Relaxed point defects in Mg2Ti3O8 (P63mc)

Each is one defect in a periodic cell, named by the atoms that it adds and removes. Nearby atoms may have rearranged, and its site needn't be the most stable one. Unless it was free, the lattice is the bulk crystal's, which may come from another functional.

One interstitial Mg atom (Mg13O48Ti18), loosely relaxed in r2SCAN:
79
Lattice="-8.8731 -5.1229 0 0 -10.2458 0 -5.9154 0 9.3406" pbc="T T T"
Mg -8.867 -11.952 0.004
Mg -5.911 -6.835 0.142
O -7.184 -12.869 0.44
O -8.937 -10.03 0.45
O -4.262 -7.848 0.435
O -2.962 -10.241 0.506
O -7.624 -7.751 0.459
O -1.638 -7.831 0.461
O -5.874 -4.896 0.457
O -1.486 -2.571 0.495
O -4.45 -2.55 0.511
O -5.937 -10.239 0.625
O -8.893 -5.117 0.628
O -2.989 -5.121 0.627
Ti -5.944 -11.909 1.646
Ti -7.371 -9.405 1.6
Ti -4.496 -9.383 1.642
Ti -8.824 -6.772 1.643
Ti -2.952 -6.816 1.585
Ti -7.403 -4.275 1.584
Ti -1.504 -4.33 1.629
Ti -1.41 -9.382 1.653
Ti -4.415 -4.34 1.665
Mg -2.956 -1.711 1.675
O -8.853 -13.682 2.543
O -7.385 -11.07 2.536
O -5.934 -8.538 2.545
O -4.429 -5.999 2.546
O -10.387 -11.102 2.556
O -10.358 -5.983 2.65
O -7.39 -5.959 2.566
O -2.962 -3.411 2.649
O -4.42 -11.106 2.67
O -2.954 -8.568 2.666
O -8.877 -8.528 2.661
O -5.883 -3.417 2.671
Mg -8.875 -11.949 3.591
Mg -5.92 -6.829 3.72
Mg -2.965 -1.695 4.08
Mg -3.004 -8.583 4.66
Mg -8.893 -8.469 4.654
Mg -5.852 -3.429 4.667
O -10.211 -12.737 4.985
O -7.524 -12.717 4.979
O -8.879 -10.397 4.983
O -7.237 -7.57 5.162
O -4.613 -7.604 5.154
O -5.89 -5.315 5.163
O -11.882 -10.177 5.272
O -5.822 -10.232 5.278
O -10.496 -7.582 5.311
O -11.835 -5.29 5.321
O -8.897 -5.204 5.277
O -4.28 -2.482 5.32
Ti -10.41 -11.079 6.073
Ti -7.355 -11.052 6.075
Ti -8.86 -3.469 6.075
Ti -5.925 -8.566 6.31
Ti -4.405 -5.967 6.314
Ti -7.42 -5.95 6.317
Ti -11.83 -8.594 6.467
Ti -10.309 -5.942 6.471
Ti -4.491 -0.824 6.479
O -8.873 -11.95 7.01
O -11.773 -11.948 7.132
O -7.42 -9.439 7.138
O -7.423 -4.218 7.13
O -10.346 -9.507 7.221
O -10.251 -4.202 7.231
O -6.017 -1.652 7.226
O -13.386 -14.508 7.338
O -13.274 -9.455 7.341
O -8.83 -6.763 7.337
O -5.918 -6.824 7.365
O -11.833 -6.827 7.493
Mg -11.779 -13.613 8.342
Mg -8.861 -8.606 8.339
Mg -5.983 -3.39 8.341
Mg -8.881 -11.949 8.799

One interstitial Mg atom (Mg13O48Ti18, charge +1, atomic moments summing to 0.9 μB), loosely relaxed in r2SCAN:
79
Lattice="-8.8731 -5.1229 0 0 -10.2458 0 -5.9154 0 9.3406" pbc="T T T"
Mg -8.868 -11.954 0.004
Mg -5.912 -6.834 0.15
O -7.183 -12.87 0.448
O -4.258 -7.846 0.445
O -2.958 -10.24 0.508
O -8.933 -10.029 0.456
O -7.624 -7.756 0.459
O -1.639 -7.834 0.464
O -5.871 -4.892 0.462
O -4.452 -2.552 0.512
O -1.483 -2.574 0.502
O -5.927 -10.238 0.628
O -8.887 -5.122 0.633
O -2.979 -5.119 0.633
Ti -5.944 -11.912 1.645
Ti -7.369 -9.406 1.601
Ti -4.49 -9.385 1.643
Ti -8.822 -6.78 1.646
Ti -2.953 -6.819 1.585
Ti -7.402 -4.273 1.584
Ti -1.497 -4.328 1.632
Ti -1.413 -9.383 1.656
Ti -4.416 -4.338 1.668
Mg -2.955 -1.712 1.675
O -8.852 -13.684 2.536
O -10.385 -11.105 2.537
O -7.385 -11.069 2.53
O -5.934 -8.539 2.536
O -7.386 -5.963 2.546
O -4.427 -6 2.539
O -10.353 -5.981 2.645
O -2.963 -3.416 2.645
O -4.425 -11.104 2.659
O -2.956 -8.564 2.668
O -8.883 -8.527 2.664
O -5.885 -3.416 2.672
Mg -8.875 -11.948 3.588
Mg -5.92 -6.831 3.72
Mg -2.967 -1.696 4.083
Mg -3.005 -8.584 4.669
Mg -8.895 -8.467 4.665
Mg -5.85 -3.428 4.674
O -10.209 -12.735 4.984
O -7.526 -12.713 4.982
O -8.882 -10.399 4.984
O -7.237 -7.564 5.166
O -4.619 -7.605 5.164
O -5.889 -5.317 5.164
O -11.89 -10.173 5.272
O -5.826 -10.228 5.276
O -10.502 -7.579 5.322
O -11.841 -5.293 5.329
O -8.904 -5.204 5.274
O -4.278 -2.479 5.327
Ti -10.414 -11.077 6.07
Ti -7.352 -11.054 6.07
Ti -8.86 -3.472 6.07
Ti -5.925 -8.571 6.313
Ti -4.404 -5.964 6.313
Ti -7.424 -5.948 6.313
Ti -11.825 -8.594 6.474
Ti -10.307 -5.937 6.478
Ti -4.495 -0.826 6.483
O -8.873 -11.949 7.006
O -11.775 -11.95 7.123
O -7.424 -9.436 7.123
O -7.422 -4.218 7.123
O -10.347 -9.508 7.221
O -10.251 -4.199 7.222
O -6.021 -1.649 7.225
O -13.392 -14.508 7.339
O -13.274 -9.458 7.332
O -8.829 -6.759 7.336
O -5.915 -6.827 7.36
O -11.83 -6.826 7.495
Mg -11.779 -13.611 8.34
Mg -8.86 -8.606 8.337
Mg -5.985 -3.391 8.338
Mg -8.881 -11.953 8.797

One interstitial Mg atom (Mg33O128Ti48, charge +2), relaxed in r2SCAN:
209
Lattice="0 -10.2458 -9.3406 0 -10.2458 9.3406 -11.8308 0 -9.3406" pbc="T T T"
O -10.436 -11.048 -16.117
Mg -8.862 -8.536 -14.009
O -11.83 -5.347 -13.551
O -10.228 -12.67 -13.496
O -8.926 -10.425 -13.496
O -10.533 -7.649 -13.501
O -5.93 -10.248 -13.417
Ti -8.874 -13.716 -12.397
Ti -7.355 -11.072 -12.404
Ti -5.917 -8.573 -12.399
Ti -10.304 -5.958 -12.414
Ti -10.347 -11.116 -12.227
Ti -11.822 -8.531 -12.223
O -10.33 -14.538 -11.466
O -5.921 -11.93 -11.482
O -7.363 -9.406 -11.464
O -4.466 -9.416 -11.482
O -8.868 -6.803 -11.468
O -10.324 -4.298 -11.486
O -10.383 -9.413 -11.354
O -8.862 -11.964 -11.292
Mg -5.921 -13.664 -10.34
Mg -8.848 -8.523 -10.32
Mg -2.998 -11.976 -9.381
Mg -8.868 -11.96 -9.29
Mg -5.904 -6.828 -9.342
O -10.207 -18.022 -8.91
O -5.913 -15.179 -8.861
O -7.221 -12.905 -8.858
O -4.615 -12.908 -8.873
O -8.861 -10.051 -8.858
O -2.95 -10.076 -8.911
O -10.179 -7.773 -8.856
O -7.549 -7.774 -8.857
O -4.258 -7.787 -8.871
O -5.917 -4.933 -8.86
O -10.503 -2.638 -8.911
O -10.516 -12.912 -8.848
O 0 -10.245 -8.829
O -8.866 -15.37 -8.721
O -5.912 -10.239 -8.724
O -8.879 -5.124 -8.725
Ti -10.328 -19.626 -7.93
Ti -1.502 -9.377 -7.929
Ti -8.84 -17.017 -7.686
Ti -10.32 -14.535 -7.706
Ti -7.422 -14.51 -7.728
Ti -4.402 -14.533 -7.721
Ti -5.893 -11.914 -7.714
Ti -10.39 -9.406 -7.716
Ti -7.379 -9.432 -7.72
Ti -4.501 -9.384 -7.689
Ti -8.851 -6.803 -7.727
Ti -2.994 -6.77 -7.687
Ti -10.318 -4.322 -7.685
Ti -7.428 -4.288 -7.719
O -10.325 -16.231 -6.792
O -7.417 -16.213 -6.783
O -4.411 -16.201 -6.787
O -8.869 -13.691 -6.789
O -2.943 -13.676 -6.801
O -10.372 -11.082 -6.795
O -7.363 -11.091 -6.792
O -4.438 -11.075 -6.798
O -1.395 -11.05 -6.777
O -5.908 -8.566 -6.779
O -0.001 -8.635 -6.778
O -10.332 -5.958 -6.783
O -7.421 -5.956 -6.787
O -4.414 -5.967 -6.782
O -8.888 -3.43 -6.799
O -8.902 -18.8 -6.695
O -5.906 -13.656 -6.662
O -2.929 -8.555 -6.696
O -8.866 -8.537 -6.663
O -5.925 -3.41 -6.661
Mg -5.905 -17.067 -5.651
Mg -8.875 -11.956 -5.664
Mg -2.933 -11.941 -5.653
Mg -0.001 -10.244 -5.711
Mg 0 -6.862 -5.658
Mg -5.926 -6.822 -5.652
Mg -8.899 -1.695 -5.653
Mg -5.897 -13.656 -4.661
Mg -0.001 -13.67 -4.667
Mg -8.873 -8.542 -4.663
Mg -2.969 -8.535 -4.669
Mg -5.934 -3.41 -4.66
O -7.224 -17.833 -4.206
O -4.6 -17.833 -4.202
O -5.911 -15.557 -4.198
O 0.001 -15.564 -4.213
O -10.184 -12.719 -4.207
O -7.555 -12.717 -4.211
O -4.246 -12.698 -4.204
O -1.606 -12.672 -4.156
O -8.871 -10.445 -4.209
O -2.902 -10.425 -4.156
O -10.518 -7.593 -4.202
O -7.231 -7.588 -4.202
O -4.608 -7.588 -4.207
O -1.299 -7.646 -4.161
O -5.921 -5.312 -4.198
O -7.587 -2.455 -4.203
O -4.275 -2.472 -4.212
O -8.871 -15.383 -4.076
O -2.953 -15.358 -4.074
O -5.902 -10.249 -4.075
O -8.877 -5.112 -4.073
O -2.961 -5.139 -4.077
O 0 -10.248 -3.897
Ti -4.407 -16.202 -3.063
Ti -1.507 -16.21 -3.063
Ti -8.863 -13.7 -3.074
Ti -2.948 -13.714 -3.06
Ti -10.388 -11.091 -3.061
Ti -7.366 -11.082 -3.073
Ti -4.483 -11.081 -3.059
Ti -5.908 -8.574 -3.058
Ti -10.325 -5.961 -3.063
Ti -7.426 -5.963 -3.064
Ti -1.53 -5.968 -3.077
Ti -2.961 -3.456 -3.073
Ti -4.47 -0.843 -3.073
Ti -7.42 -16.208 -3.046
Ti -4.413 -5.958 -3.046
Ti -1.493 -11.1 -2.887
O -2.958 -17.044 -2.139
O -7.42 -14.532 -2.131
O -4.405 -14.526 -2.131
O -1.5 -14.539 -2.125
O -5.912 -11.929 -2.138
O -10.372 -9.414 -2.131
O -7.365 -9.414 -2.141
O -4.466 -9.408 -2.123
O -8.873 -6.799 -2.138
O -2.965 -6.803 -2.127
O -7.426 -4.283 -2.129
O -4.411 -4.285 -2.132
O -1.505 -4.299 -2.148
O -5.91 -17.079 -1.997
O 0 -17.075 -2.009
O -8.865 -11.965 -2.016
O -2.97 -11.963 -1.952
O -0.002 -11.917 -2.013
O -1.446 -9.41 -2.013
O -5.921 -6.834 -1.998
O 0 -6.818 -1.958
O -2.966 -1.72 -2.017
Mg -2.993 -18.767 -1.046
Mg -5.91 -13.665 -0.999
Mg -0.001 -13.686 -0.97
Mg -8.839 -8.521 -1.045
Mg -2.983 -8.522 -0.979
Mg -0.001 -3.465 -1.046
Mg 0.001 -17.032 -0.032
Mg -8.833 -11.978 -0.039
Mg -5.928 -6.828 -0.002
Mg -0.001 -6.814 0.045
Mg -2.962 -11.961 0.05
O -1.623 -18.021 0.43
O -8.881 -10.077 0.43
O -1.328 -2.637 0.429
O 0 -15.17 0.486
O -7.216 -12.908 0.469
O -4.61 -12.905 0.483
O -1.315 -12.913 0.493
O -2.97 -10.051 0.482
O -7.573 -7.788 0.471
O -4.282 -7.774 0.484
O -1.652 -7.772 0.485
O 0 -4.909 0.477
O -2.966 -15.369 0.62
O -5.92 -10.239 0.618
O 0 -10.243 0.617
O -2.952 -5.124 0.616
Ti -0.002 -1.733 1.41
Ti -4.409 -14.509 1.613
Ti -1.51 -14.536 1.636
Ti -5.94 -11.913 1.627
Ti 0 -11.918 1.629
Ti -4.451 -9.434 1.621
Ti -1.44 -9.406 1.624
Ti -2.982 -6.804 1.614
Ti -7.329 -9.381 1.653
Ti -1.512 -4.324 1.657
O -1.506 -16.231 2.547
O -7.393 -11.075 2.543
O -4.469 -11.091 2.549
O -1.459 -11.081 2.545
O 0 -8.562 2.55
O -2.961 -13.691 2.553
O -5.922 -8.566 2.563
O -1.5 -5.958 2.558
O 0 -3.376 2.647
O 0 -13.669 2.688
O -2.965 -8.537 2.678
Mg -2.956 -11.956 3.676
Mg 0.001 -6.844 3.69
Mg 0 -13.68 4.687
Mg -2.958 -8.542 4.678
O -1.646 -12.719 5.132
O -2.96 -10.445 5.131
O -1.312 -7.594 5.138
O 0 -10.251 5.271
Ti -1.447 -11.087 6.277
Ti 0.001 -8.584 6.285
O -0.001 -11.939 7.205
O -1.459 -9.413 7.209
